Relaxed structures from a DFT study of O on C's site at the Si core of the basal 30° Shockley partial in SiC (P63mc)

They can include metastable forms and reference structures, such as a clean host or a free molecule. Learned potentials proposed many of the starting structures, and made any amorphous part.

The defect in the perfect supercell (C447OSi448, charge +1, net moment 1 μB), relaxed in r2SCAN:
896
Lattice="18.6574 -20.1532 -1.5388 18.6574 20.1532 1.5388 0 0 12.3107" pbc="T T T"
C 17.75 -15.7 0.034
Si 15.966 -15.09 0.02
Si 21.318 -15.122 0.006
C 15.984 -13.214 0.008
C 21.317 -13.237 -0.002
Si 14.206 -12.587 0.006
Si 19.544 -12.594 0.007
Si 24.877 -12.596 0
C 14.212 -10.697 0.004
C 19.545 -10.703 0.003
C 24.876 -10.703 0
Si 10.66 -10.076 0.002
Si 15.99 -10.075 0.004
Si 21.322 -10.077 0.002
Si 26.654 -10.078 0
C 10.661 -8.188 0.001
C 15.992 -8.189 0.002
C 21.322 -8.191 0.002
C 26.653 -8.19 0
Si 7.108 -7.559 -0.001
Si 12.438 -7.557 0.001
Si 17.769 -7.557 0.002
Si 23.1 -7.558 0.001
Si 28.43 -7.558 0
C 7.108 -5.664 -0.002
C 12.439 -5.663 0
C 17.769 -5.664 0.001
C 23.1 -5.664 0.001
C 28.43 -5.663 0
Si 5.333 -5.043 -0.004
Si 10.662 -5.04 -0.001
Si 15.992 -5.039 0.001
Si 21.323 -5.039 0.001
Si 26.653 -5.04 0.001
Si 31.983 -5.04 -0.001
C 5.333 -3.152 -0.005
C 10.662 -3.151 -0.002
C 15.992 -3.151 0
C 21.323 -3.151 0.001
C 26.654 -3.151 0.001
C 31.985 -3.148 0
Si 3.559 -2.526 -0.008
Si 8.887 -2.521 -0.003
Si 14.216 -2.519 0
Si 19.546 -2.52 0.001
Si 24.876 -2.52 0.001
Si 30.206 -2.519 0.001
C 3.556 -0.628 -0.01
C 8.885 -0.625 -0.004
C 14.215 -0.625 -0.001
C 19.546 -0.625 0
C 24.877 -0.625 0.002
C 30.21 -0.623 0.003
C 35.559 -0.592 -0.003
Si 15.993 -0.001 0
Si 21.323 -0.001 0.001
Si 26.652 -0.001 0.002
Si 31.984 0.001 0.004
Si 17.63 -17.535 0.235
Si 20.425 -17.629 1.54
C 20.425 -15.739 1.541
C 13.322 -13.223 1.545
C 23.986 -13.229 1.537
Si 16.876 -12.587 1.548
Si 22.21 -12.598 1.54
C 11.548 -10.7 1.542
C 16.879 -10.698 1.544
C 22.209 -10.705 1.54
Si 13.323 -10.074 1.543
Si 18.657 -10.075 1.543
Si 23.988 -10.078 1.539
C 7.996 -8.189 1.539
C 13.326 -8.187 1.541
C 18.658 -8.189 1.541
C 23.988 -8.191 1.54
C 29.319 -8.189 1.538
Si 9.773 -7.558 1.539
Si 15.103 -7.556 1.541
Si 20.435 -7.557 1.541
Si 25.765 -7.558 1.539
C 9.773 -5.663 1.538
C 15.104 -5.663 1.54
C 20.435 -5.664 1.54
C 25.765 -5.664 1.539
C 31.096 -5.662 1.538
Si 7.997 -5.041 1.537
Si 13.327 -5.039 1.539
Si 18.658 -5.039 1.54
Si 23.988 -5.039 1.54
Si 29.318 -5.04 1.539
C 7.997 -3.151 1.536
C 13.327 -3.151 1.538
C 18.658 -3.151 1.54
C 23.988 -3.151 1.54
C 29.319 -3.15 1.539
Si 6.222 -2.522 1.534
Si 11.551 -2.52 1.537
Si 16.881 -2.519 1.539
Si 22.211 -2.52 1.54
Si 27.541 -2.52 1.54
Si 32.871 -2.518 1.539
C 0.883 -0.594 1.517
C 6.219 -0.626 1.533
C 11.55 -0.625 1.536
C 16.881 -0.625 1.539
C 22.211 -0.625 1.54
C 27.542 -0.625 1.541
C 32.876 -0.622 1.54
Si 2.674 -0.009 1.529
Si 7.999 -0.002 1.534
Si 13.328 -0.001 1.537
Si 18.658 -0.001 1.539
Si 23.987 -0.001 1.54
Si 29.317 -0.001 1.542
Si 34.646 0.003 1.548
C 2.631 1.881 1.517
C 7.995 1.887 1.535
C 13.326 1.888 1.538
C 18.657 1.887 1.539
C 23.987 1.887 1.541
C 29.317 1.888 1.543
Si 4.44 2.52 1.526
Si 9.774 2.519 1.536
Si 15.104 2.519 1.538
Si 20.434 2.519 1.54
Si 25.763 2.519 1.542
Si 31.09 2.521 1.548
C 4.435 4.41 1.535
C 9.771 4.413 1.537
C 15.103 4.414 1.538
C 20.434 4.414 1.54
C 25.764 4.413 1.542
C 31.093 4.415 1.547
Si 7.997 5.038 1.537
Si 13.327 5.037 1.538
Si 18.657 5.037 1.539
Si 23.986 5.037 1.541
Si 29.314 5.039 1.544
C 7.995 6.925 1.538
C 13.326 6.926 1.538
C 18.657 6.926 1.538
C 23.987 6.926 1.54
C 29.317 6.927 1.543
Si 11.55 7.557 1.538
Si 16.88 7.557 1.538
Si 22.21 7.556 1.539
Si 27.539 7.558 1.541
C 11.55 9.452 1.538
C 16.88 9.453 1.538
C 22.211 9.452 1.538
C 27.541 9.452 1.54
Si 13.327 10.076 1.538
Si 18.657 10.075 1.537
Si 23.988 10.075 1.539
C 13.327 11.966 1.538
C 18.657 11.966 1.537
C 23.988 11.964 1.538
Si 15.104 12.595 1.537
Si 20.435 12.593 1.536
C 15.104 14.493 1.537
C 20.435 14.491 1.534
Si 18.659 15.108 1.534
C 18.662 17.006 1.529
Si 16.886 17.633 1.536
C 18.658 -18.268 1.582
C 15.092 -15.735 1.554
Si 18.655 -15.09 1.569
C 18.657 -13.214 1.551
C 34.605 1.886 1.567
Si 17.758 -17.627 3.107
C 17.765 -15.735 3.094
Si 15.986 -15.109 3.09
Si 21.324 -15.113 3.08
C 15.989 -13.224 3.085
C 21.321 -13.228 3.08
Si 14.21 -12.592 3.084
Si 19.548 -12.587 3.088
Si 24.877 -12.596 3.077
C 14.214 -10.699 3.081
C 19.546 -10.698 3.084
C 24.875 -10.703 3.078
Si 10.659 -10.076 3.08
Si 15.99 -10.074 3.083
Si 21.323 -10.076 3.08
Si 26.653 -10.078 3.078
C 10.661 -8.188 3.079
C 15.992 -8.188 3.081
C 21.323 -8.19 3.079
C 26.653 -8.19 3.078
Si 7.108 -7.559 3.077
Si 12.438 -7.556 3.08
Si 17.769 -7.557 3.08
Si 23.1 -7.558 3.079
Si 28.43 -7.558 3.078
C 7.108 -5.663 3.076
C 12.438 -5.663 3.078
C 17.769 -5.663 3.079
C 23.1 -5.664 3.079
C 28.43 -5.663 3.078
Si 5.332 -5.041 3.075
Si 10.662 -5.039 3.077
Si 15.992 -5.039 3.079
Si 21.323 -5.039 3.079
Si 26.653 -5.04 3.078
Si 31.983 -5.039 3.076
C 5.33 -3.15 3.072
C 10.662 -3.151 3.076
C 15.992 -3.151 3.078
C 21.323 -3.151 3.079
C 26.654 -3.151 3.079
C 31.985 -3.149 3.077
Si 3.556 -2.522 3.072
Si 8.887 -2.52 3.074
Si 14.216 -2.519 3.077
Si 19.546 -2.52 3.079
Si 24.876 -2.52 3.079
Si 30.205 -2.52 3.079
C 3.551 -0.624 3.068
C 8.885 -0.625 3.073
C 14.216 -0.625 3.076
C 19.546 -0.625 3.078
C 24.877 -0.625 3.079
C 30.207 -0.625 3.08
C 35.538 -0.619 3.078
Si 5.332 -0.003 3.07
Si 10.663 -0.001 3.075
Si 15.993 -0.001 3.077
Si 21.323 -0.001 3.079
Si 26.652 -0.001 3.08
Si 31.979 0 3.083
Si 37.308 0.002 3.079
C 5.319 1.886 3.067
C 10.661 1.887 3.075
C 15.992 1.888 3.077
C 21.323 1.887 3.079
C 26.652 1.887 3.081
C 31.966 1.888 3.094
Si 7.106 2.519 3.071
Si 12.439 2.519 3.076
Si 17.769 2.519 3.078
Si 23.099 2.518 3.079
Si 28.426 2.519 3.083
Si 33.731 2.527 3.108
C 7.104 4.412 3.074
C 12.437 4.414 3.076
C 17.768 4.414 3.078
C 23.099 4.413 3.079
C 28.429 4.414 3.083
Si 5.33 5.038 3.076
Si 10.662 5.038 3.076
Si 15.992 5.037 3.077
Si 21.322 5.037 3.078
Si 26.65 5.038 3.081
Si 31.972 5.044 3.089
C 10.661 6.926 3.076
C 15.992 6.927 3.077
C 21.322 6.926 3.078
C 26.652 6.926 3.08
Si 8.885 7.557 3.077
Si 14.215 7.557 3.077
Si 19.545 7.557 3.077
Si 24.875 7.557 3.079
Si 30.202 7.561 3.083
C 8.884 9.451 3.077
C 14.215 9.453 3.077
C 19.546 9.453 3.076
C 24.876 9.452 3.078
Si 10.662 10.076 3.077
Si 15.992 10.075 3.076
Si 21.323 10.074 3.077
Si 26.652 10.075 3.079
C 15.992 11.966 3.076
C 21.323 11.965 3.076
Si 12.438 12.595 3.077
Si 17.769 12.595 3.075
Si 23.1 12.594 3.076
C 17.77 14.493 3.073
C 23.099 14.492 3.074
Si 15.993 15.115 3.074
Si 21.323 15.112 3.073
C 15.996 17.012 3.073
C 21.321 17.009 3.071
Si 19.546 17.632 3.068
C 18.659 -18.268 4.627
Si 20.435 -17.633 4.61
C 15.101 -15.739 4.628
C 20.433 -15.74 4.617
Si 18.658 -15.109 4.628
C 13.325 -13.226 4.623
C 18.657 -13.225 4.624
C 23.987 -13.228 4.616
Si 16.879 -12.592 4.624
Si 22.213 -12.595 4.618
C 11.549 -10.701 4.619
C 16.88 -10.7 4.621
C 22.211 -10.703 4.619
Si 13.325 -10.076 4.62
Si 18.657 -10.075 4.622
Si 23.988 -10.077 4.617
C 7.996 -8.189 4.616
C 13.326 -8.188 4.619
C 18.657 -8.189 4.62
C 23.988 -8.19 4.617
C 29.319 -8.189 4.616
Si 9.773 -7.558 4.617
Si 15.103 -7.556 4.619
Si 20.435 -7.558 4.619
Si 25.765 -7.558 4.617
C 9.773 -5.663 4.616
C 15.104 -5.663 4.618
C 20.435 -5.664 4.618
C 25.765 -5.664 4.617
C 31.096 -5.662 4.615
Si 7.997 -5.04 4.615
Si 13.327 -5.039 4.617
Si 18.658 -5.039 4.618
Si 23.988 -5.04 4.618
Si 29.318 -5.04 4.617
C 7.997 -3.151 4.613
C 13.327 -3.151 4.616
C 18.658 -3.151 4.617
C 23.988 -3.151 4.618
C 29.319 -3.151 4.617
Si 6.222 -2.521 4.611
Si 11.551 -2.52 4.615
Si 16.881 -2.519 4.617
Si 22.211 -2.52 4.618
Si 27.541 -2.52 4.618
Si 32.871 -2.52 4.616
C 0.889 -0.624 4.606
C 6.218 -0.625 4.608
C 11.55 -0.625 4.614
C 16.881 -0.625 4.616
C 22.211 -0.625 4.618
C 27.541 -0.625 4.619
C 32.872 -0.624 4.619
Si 2.666 -0.001 4.608
Si 7.998 -0.002 4.611
Si 13.328 -0.001 4.615
Si 18.658 -0.001 4.617
Si 23.988 -0.001 4.618
Si 29.316 -0.001 4.62
Si 34.644 0 4.622
C 2.663 1.888 4.607
C 7.993 1.887 4.609
C 13.326 1.888 4.615
C 18.657 1.887 4.617
C 23.988 1.887 4.619
C 29.312 1.887 4.625
C 34.642 1.889 4.632
Si 4.442 2.52 4.611
Si 9.773 2.519 4.612
Si 15.104 2.519 4.616
Si 20.434 2.519 4.617
Si 25.763 2.519 4.62
Si 31.082 2.521 4.63
C 4.44 4.413 4.614
C 9.771 4.413 4.614
C 15.103 4.414 4.616
C 20.434 4.414 4.617
C 25.764 4.413 4.62
C 31.09 4.415 4.627
Si 7.997 5.037 4.614
Si 13.327 5.037 4.615
Si 18.657 5.037 4.616
Si 23.986 5.037 4.619
Si 29.313 5.039 4.623
C 7.995 6.925 4.615
C 13.326 6.927 4.615
C 18.657 6.926 4.616
C 23.987 6.926 4.618
C 29.316 6.927 4.621
Si 11.55 7.557 4.615
Si 16.88 7.557 4.616
Si 22.21 7.556 4.617
Si 27.539 7.558 4.619
C 11.55 9.452 4.616
C 16.88 9.453 4.615
C 22.211 9.452 4.615
C 27.541 9.452 4.618
Si 13.327 10.076 4.616
Si 18.657 10.075 4.615
Si 23.988 10.075 4.616
C 13.327 11.966 4.615
C 18.657 11.966 4.614
C 23.988 11.965 4.615
Si 15.104 12.596 4.614
Si 20.434 12.594 4.614
C 15.105 14.494 4.613
C 20.434 14.492 4.612
Si 18.659 15.114 4.611
C 18.659 17.011 4.608
Si 16.88 17.636 4.616
Si 17.767 -17.634 6.149
C 5.332 -3.151 6.15
Si 3.558 -2.523 6.148
C 3.556 -0.626 6.144
C 8.885 -0.625 6.15
Si 5.334 -0.003 6.147
C 5.332 1.886 6.146
Si 7.111 2.519 6.149
C 17.77 14.493 6.15
C 21.323 17.003 6.149
Si 19.548 17.632 6.15
C 17.769 -15.742 6.166
Si 15.99 -15.113 6.164
Si 21.328 -15.114 6.151
C 15.991 -13.228 6.162
C 21.322 -13.229 6.158
Si 14.213 -12.594 6.161
Si 19.546 -12.596 6.162
Si 24.878 -12.596 6.155
C 14.215 -10.702 6.159
C 19.545 -10.704 6.161
C 24.876 -10.703 6.156
Si 10.66 -10.077 6.157
Si 15.991 -10.076 6.16
Si 21.323 -10.078 6.159
Si 26.654 -10.078 6.155
C 10.661 -8.189 6.156
C 15.992 -8.19 6.159
C 21.323 -8.191 6.157
C 26.653 -8.19 6.156
Si 7.108 -7.559 6.155
Si 12.438 -7.557 6.157
Si 17.769 -7.557 6.158
Si 23.1 -7.558 6.156
Si 28.43 -7.558 6.155
C 7.108 -5.664 6.153
C 12.439 -5.663 6.156
C 17.769 -5.664 6.157
C 23.1 -5.664 6.156
C 28.431 -5.663 6.156
Si 5.333 -5.042 6.152
Si 10.662 -5.04 6.155
Si 15.992 -5.039 6.157
Si 21.323 -5.04 6.157
Si 26.653 -5.04 6.156
Si 31.983 -5.04 6.154
C 10.662 -3.151 6.153
C 15.992 -3.151 6.156
C 21.323 -3.152 6.157
C 26.654 -3.151 6.157
C 31.985 -3.15 6.155
Si 8.887 -2.52 6.151
Si 14.216 -2.519 6.155
Si 19.546 -2.52 6.156
Si 24.876 -2.52 6.157
Si 30.206 -2.52 6.156
C 14.215 -0.625 6.154
C 19.546 -0.625 6.156
C 24.877 -0.625 6.157
C 30.207 -0.625 6.158
C 35.539 -0.625 6.154
Si 10.663 -0.001 6.152
Si 15.993 -0.001 6.155
Si 21.323 -0.001 6.156
Si 26.652 -0.001 6.158
Si 31.981 -0.001 6.159
C 10.661 1.888 6.151
C 15.992 1.888 6.155
C 21.322 1.887 6.156
C 26.652 1.887 6.161
C 31.98 1.888 6.165
Si 12.439 2.519 6.153
Si 17.769 2.519 6.155
Si 23.099 2.518 6.157
Si 28.426 2.519 6.163
Si 33.752 2.52 6.168
C 7.107 4.413 6.152
C 12.437 4.414 6.154
C 17.768 4.414 6.155
C 23.099 4.413 6.157
C 28.428 4.414 6.162
Si 5.333 5.038 6.152
Si 10.662 5.037 6.153
Si 15.992 5.037 6.155
Si 21.322 5.037 6.156
Si 26.65 5.037 6.16
Si 31.979 5.04 6.164
C 10.661 6.926 6.154
C 15.992 6.927 6.154
C 21.322 6.926 6.155
C 26.652 6.926 6.158
Si 8.885 7.557 6.154
Si 14.215 7.557 6.154
Si 19.545 7.557 6.155
Si 24.875 7.557 6.157
Si 30.204 7.559 6.16
C 8.884 9.451 6.155
C 14.215 9.453 6.154
C 19.545 9.452 6.154
C 24.876 9.452 6.155
Si 10.662 10.076 6.155
Si 15.992 10.076 6.154
Si 21.322 10.074 6.154
Si 26.652 10.075 6.156
C 15.992 11.966 6.153
C 21.323 11.965 6.153
Si 12.438 12.595 6.154
Si 17.769 12.595 6.152
Si 23.1 12.594 6.154
C 23.1 14.49 6.152
Si 15.992 15.113 6.152
Si 21.324 15.111 6.151
C 15.993 17.005 6.152
C 18.669 -18.277 7.678
Si 20.448 -17.637 7.671
C 15.107 -15.742 7.706
C 20.437 -15.747 7.69
Si 18.665 -15.119 7.697
C 13.328 -13.228 7.7
C 18.656 -13.236 7.704
C 23.987 -13.229 7.695
Si 16.879 -12.597 7.7
Si 22.212 -12.598 7.696
C 11.55 -10.702 7.697
C 16.88 -10.705 7.699
C 22.21 -10.705 7.698
Si 13.326 -10.077 7.697
Si 18.657 -10.077 7.699
Si 23.988 -10.078 7.696
C 7.996 -8.189 7.694
C 13.327 -8.19 7.696
C 18.657 -8.191 7.697
C 23.988 -8.191 7.695
C 29.319 -8.189 7.694
Si 9.773 -7.558 7.695
Si 15.103 -7.557 7.697
Si 20.434 -7.558 7.696
Si 25.765 -7.558 7.695
C 9.774 -5.663 7.693
C 15.104 -5.664 7.696
C 20.434 -5.665 7.696
C 25.765 -5.664 7.695
C 31.096 -5.662 7.694
Si 7.998 -5.041 7.692
Si 13.327 -5.039 7.695
Si 18.658 -5.039 7.696
Si 23.988 -5.04 7.695
Si 29.318 -5.04 7.695
C 7.998 -3.151 7.69
C 13.327 -3.151 7.694
C 18.658 -3.151 7.695
C 23.988 -3.152 7.696
C 29.32 -3.15 7.696
Si 6.224 -2.522 7.688
Si 11.551 -2.52 7.692
Si 16.881 -2.519 7.695
Si 22.211 -2.52 7.695
Si 27.541 -2.52 7.696
Si 32.872 -2.521 7.694
C 0.894 -0.631 7.681
C 6.222 -0.627 7.685
C 11.55 -0.625 7.691
C 16.881 -0.625 7.694
C 22.211 -0.625 7.695
C 27.543 -0.625 7.697
C 32.874 -0.625 7.697
Si 2.672 -0.007 7.681
Si 8 -0.002 7.688
Si 13.328 -0.001 7.692
Si 18.657 -0.001 7.694
Si 23.987 -0.001 7.696
Si 29.318 -0.001 7.698
Si 34.648 -0.004 7.692
C 2.672 1.883 7.681
C 7.998 1.887 7.688
C 13.326 1.888 7.692
C 18.657 1.887 7.694
C 23.987 1.887 7.697
C 29.321 1.888 7.702
C 34.651 1.886 7.704
Si 4.45 2.518 7.684
Si 9.776 2.519 7.69
Si 15.104 2.519 7.693
Si 20.434 2.519 7.695
Si 25.762 2.519 7.698
Si 31.095 2.52 7.704
C 4.443 4.412 7.691
C 9.772 4.413 7.692
C 15.103 4.414 7.693
C 20.434 4.414 7.695
C 25.764 4.413 7.698
C 31.096 4.413 7.704
Si 7.998 5.038 7.692
Si 13.327 5.037 7.693
Si 18.657 5.037 7.694
Si 23.986 5.037 7.696
Si 29.316 5.038 7.7
C 7.995 6.925 7.693
C 13.326 6.926 7.693
C 18.657 6.926 7.694
C 23.987 6.926 7.695
C 29.318 6.926 7.699
Si 11.55 7.557 7.693
Si 16.88 7.557 7.693
Si 22.21 7.556 7.694
Si 27.54 7.557 7.697
C 11.549 9.452 7.694
C 16.88 9.453 7.693
C 22.211 9.452 7.693
C 27.541 9.452 7.695
Si 13.326 10.075 7.693
Si 18.657 10.074 7.692
Si 23.988 10.074 7.694
C 13.327 11.965 7.693
C 18.657 11.965 7.691
C 23.988 11.964 7.692
Si 15.103 12.595 7.692
Si 20.434 12.593 7.691
C 15.104 14.491 7.691
C 20.435 14.489 7.689
Si 18.658 15.11 7.689
C 18.658 17.002 7.686
Si 16.881 17.631 7.691
Si 18.657 20.149 7.687
Si 17.768 -17.638 9.158
Si 15.987 -15.122 9.247
Si 21.322 -15.12 9.225
C 15.997 -13.236 9.241
C 21.319 -13.237 9.238
Si 14.214 -12.598 9.239
Si 19.544 -12.598 9.24
Si 24.878 -12.596 9.233
C 14.216 -10.704 9.237
C 19.545 -10.706 9.238
C 24.876 -10.703 9.234
Si 10.66 -10.077 9.235
Si 15.991 -10.077 9.237
Si 21.322 -10.079 9.236
Si 26.654 -10.078 9.233
C 10.661 -8.189 9.234
C 15.992 -8.19 9.236
C 21.322 -8.192 9.235
C 26.653 -8.19 9.233
Si 7.108 -7.56 9.232
Si 12.438 -7.557 9.234
Si 17.769 -7.557 9.235
Si 23.1 -7.559 9.234
Si 28.43 -7.558 9.233
C 7.109 -5.664 9.231
C 12.439 -5.663 9.233
C 17.769 -5.664 9.235
C 23.099 -5.665 9.234
C 28.43 -5.663 9.233
Si 5.334 -5.044 9.229
Si 10.662 -5.04 9.232
Si 15.992 -5.039 9.234
Si 21.323 -5.04 9.234
Si 26.653 -5.04 9.234
Si 31.984 -5.04 9.233
C 5.335 -3.153 9.227
C 10.662 -3.151 9.231
C 15.992 -3.151 9.233
C 21.323 -3.152 9.234
C 26.654 -3.151 9.234
C 31.986 -3.149 9.234
Si 3.561 -2.528 9.222
Si 8.887 -2.521 9.229
Si 14.216 -2.519 9.232
Si 19.546 -2.52 9.234
Si 24.876 -2.52 9.234
Si 30.207 -2.52 9.234
C 3.562 -0.631 9.218
C 8.885 -0.625 9.228
C 14.215 -0.625 9.232
C 19.546 -0.625 9.233
C 24.877 -0.625 9.235
C 30.211 -0.624 9.237
C 35.543 -0.626 9.23
Si 5.34 -0.005 9.223
Si 10.664 -0.001 9.23
Si 15.992 -0.001 9.232
Si 21.322 -0.001 9.234
Si 26.653 -0.001 9.236
Si 31.985 -0.002 9.236
C 5.338 1.885 9.222
C 10.661 1.887 9.23
C 15.992 1.888 9.232
C 21.322 1.887 9.234
C 26.653 1.888 9.237
C 31.994 1.888 9.247
Si 7.115 2.518 9.226
Si 12.439 2.519 9.231
Si 17.769 2.519 9.233
Si 23.098 2.518 9.235
Si 28.428 2.519 9.239
Si 33.768 2.522 9.24
C 7.107 4.412 9.231
C 12.438 4.414 9.232
C 17.768 4.414 9.233
C 23.099 4.413 9.235
C 28.429 4.414 9.239
Si 5.333 5.038 9.229
Si 10.662 5.037 9.231
Si 15.992 5.037 9.232
Si 21.321 5.037 9.234
Si 26.651 5.037 9.237
Si 31.981 5.039 9.241
C 10.661 6.926 9.232
C 15.991 6.927 9.232
C 21.322 6.926 9.233
C 26.653 6.926 9.236
Si 8.885 7.557 9.232
Si 14.215 7.557 9.232
Si 19.545 7.556 9.232
Si 24.875 7.556 9.234
Si 30.205 7.558 9.237
C 8.884 9.451 9.233
C 14.215 9.452 9.232
C 19.545 9.452 9.232
C 24.876 9.452 9.233
Si 10.662 10.076 9.233
Si 15.992 10.075 9.232
Si 21.322 10.074 9.232
Si 26.653 10.075 9.234
C 15.992 11.965 9.231
C 21.323 11.964 9.23
Si 12.438 12.595 9.232
Si 17.769 12.593 9.23
Si 23.1 12.593 9.231
C 17.769 14.489 9.228
C 23.101 14.489 9.229
Si 15.992 15.111 9.23
Si 21.325 15.109 9.228
C 15.993 17.003 9.23
C 21.326 17 9.225
Si 19.55 17.625 9.222
C 17.781 -15.775 9.255
O 18.835 -18.396 10.475
Si 20.508 -17.639 10.729
C 0.904 -0.642 10.745
C 2.683 1.876 10.747
Si 18.662 20.137 10.748
C 20.412 -15.776 10.77
C 15.103 -15.738 10.786
Si 18.648 -15.12 10.791
C 13.325 -13.227 10.778
C 18.655 -13.237 10.779
C 23.986 -13.23 10.772
Si 16.877 -12.594 10.779
Si 22.212 -12.599 10.774
C 11.549 -10.701 10.774
C 16.881 -10.703 10.776
C 22.21 -10.706 10.774
Si 13.325 -10.075 10.774
Si 18.657 -10.076 10.776
Si 23.988 -10.078 10.773
C 7.996 -8.189 10.772
C 13.326 -8.189 10.773
C 18.657 -8.19 10.774
C 23.987 -8.191 10.773
C 29.319 -8.189 10.772
Si 9.773 -7.558 10.772
Si 15.103 -7.557 10.774
Si 20.434 -7.558 10.774
Si 25.765 -7.558 10.772
C 9.774 -5.663 10.771
C 15.104 -5.663 10.773
C 20.434 -5.664 10.773
C 25.765 -5.664 10.773
C 31.096 -5.662 10.771
Si 7.998 -5.041 10.77
Si 13.327 -5.039 10.772
Si 18.658 -5.039 10.773
Si 23.988 -5.04 10.773
Si 29.318 -5.04 10.772
C 7.998 -3.151 10.768
C 13.327 -3.151 10.771
C 18.658 -3.151 10.773
C 23.988 -3.151 10.773
C 29.32 -3.15 10.773
Si 6.223 -2.523 10.766
Si 11.551 -2.52 10.77
Si 16.881 -2.519 10.772
Si 22.211 -2.52 10.773
Si 27.541 -2.52 10.773
Si 32.872 -2.52 10.772
C 6.221 -0.627 10.765
C 11.55 -0.625 10.769
C 16.881 -0.625 10.771
C 22.211 -0.625 10.773
C 27.543 -0.625 10.774
C 32.879 -0.622 10.776
Si 2.686 -0.017 10.753
Si 8 -0.002 10.767
Si 13.328 -0.001 10.77
Si 18.657 -0.001 10.772
Si 23.987 -0.001 10.773
Si 29.318 -0.001 10.775
Si 34.65 -0.007 10.765
C 7.996 1.887 10.768
C 13.326 1.888 10.771
C 18.657 1.887 10.772
C 23.988 1.887 10.774
C 29.32 1.888 10.777
C 34.683 1.882 10.799
Si 4.463 2.517 10.758
Si 9.775 2.519 10.769
Si 15.104 2.519 10.771
Si 20.433 2.519 10.773
Si 25.763 2.519 10.775
Si 31.094 2.521 10.78
C 4.439 4.409 10.77
C 9.772 4.413 10.77
C 15.103 4.414 10.771
C 20.434 4.414 10.773
C 25.764 4.413 10.775
C 31.095 4.414 10.78
Si 7.997 5.038 10.77
Si 13.327 5.037 10.771
Si 18.657 5.037 10.772
Si 23.986 5.037 10.774
Si 29.315 5.039 10.777
C 7.995 6.925 10.771
C 13.326 6.926 10.771
C 18.657 6.926 10.771
C 23.987 6.926 10.773
C 29.318 6.926 10.776
Si 11.55 7.557 10.771
Si 16.88 7.557 10.771
Si 22.21 7.556 10.772
Si 27.54 7.557 10.774
C 11.55 9.452 10.771
C 16.88 9.453 10.771
C 22.211 9.452 10.771
C 27.541 9.452 10.773
Si 13.327 10.075 10.771
Si 18.657 10.074 10.77
Si 23.988 10.074 10.771
C 13.327 11.966 10.771
C 18.657 11.965 10.769
C 23.988 11.963 10.77
Si 15.104 12.595 10.771
Si 20.435 12.592 10.769
C 15.105 14.493 10.771
C 20.436 14.488 10.767
Si 18.658 15.106 10.765
C 18.659 16.997 10.761
Si 16.882 17.628 10.766
Si 5.338 -0.005 12.303
Si 10.664 -0.001 12.308
C 5.329 1.885 12.304
C 10.661 1.887 12.308
C 15.992 1.888 12.31
C 21.322 1.887 12.312
C 26.653 1.888 12.314
C 31.988 1.89 12.317
Si 7.112 2.518 12.307
Si 12.439 2.519 12.309
Si 17.769 2.519 12.311
Si 23.098 2.518 12.312
Si 28.428 2.519 12.315
Si 33.757 2.525 12.327
C 7.105 4.412 12.309
C 12.438 4.413 12.31
C 17.768 4.414 12.311
C 23.099 4.413 12.312
C 28.429 4.414 12.316
Si 5.332 5.038 12.308
Si 10.662 5.037 12.309
Si 15.992 5.037 12.31
Si 21.322 5.037 12.311
Si 26.651 5.038 12.314
Si 31.977 5.04 12.319
C 10.661 6.926 12.31
C 15.992 6.927 12.31
C 21.322 6.926 12.311
C 26.652 6.926 12.313
Si 8.885 7.557 12.31
Si 14.215 7.557 12.31
Si 19.545 7.556 12.31
Si 24.875 7.557 12.312
Si 30.203 7.559 12.314
C 8.884 9.451 12.311
C 14.215 9.453 12.31
C 19.545 9.452 12.309
C 24.876 9.452 12.311
Si 10.662 10.076 12.31
Si 15.992 10.075 12.309
Si 21.323 10.074 12.31
Si 26.652 10.075 12.311
C 15.992 11.966 12.309
C 21.323 11.964 12.309
Si 12.438 12.595 12.31
Si 17.769 12.593 12.308
Si 23.101 12.592 12.309
C 17.77 14.491 12.306
C 23.102 14.488 12.307
Si 15.993 15.113 12.309
Si 21.327 15.106 12.305
C 15.996 17.01 12.31
C 21.329 16.997 12.302
Si 19.556 17.611 12.293
Si 18.684 20.07 13.805
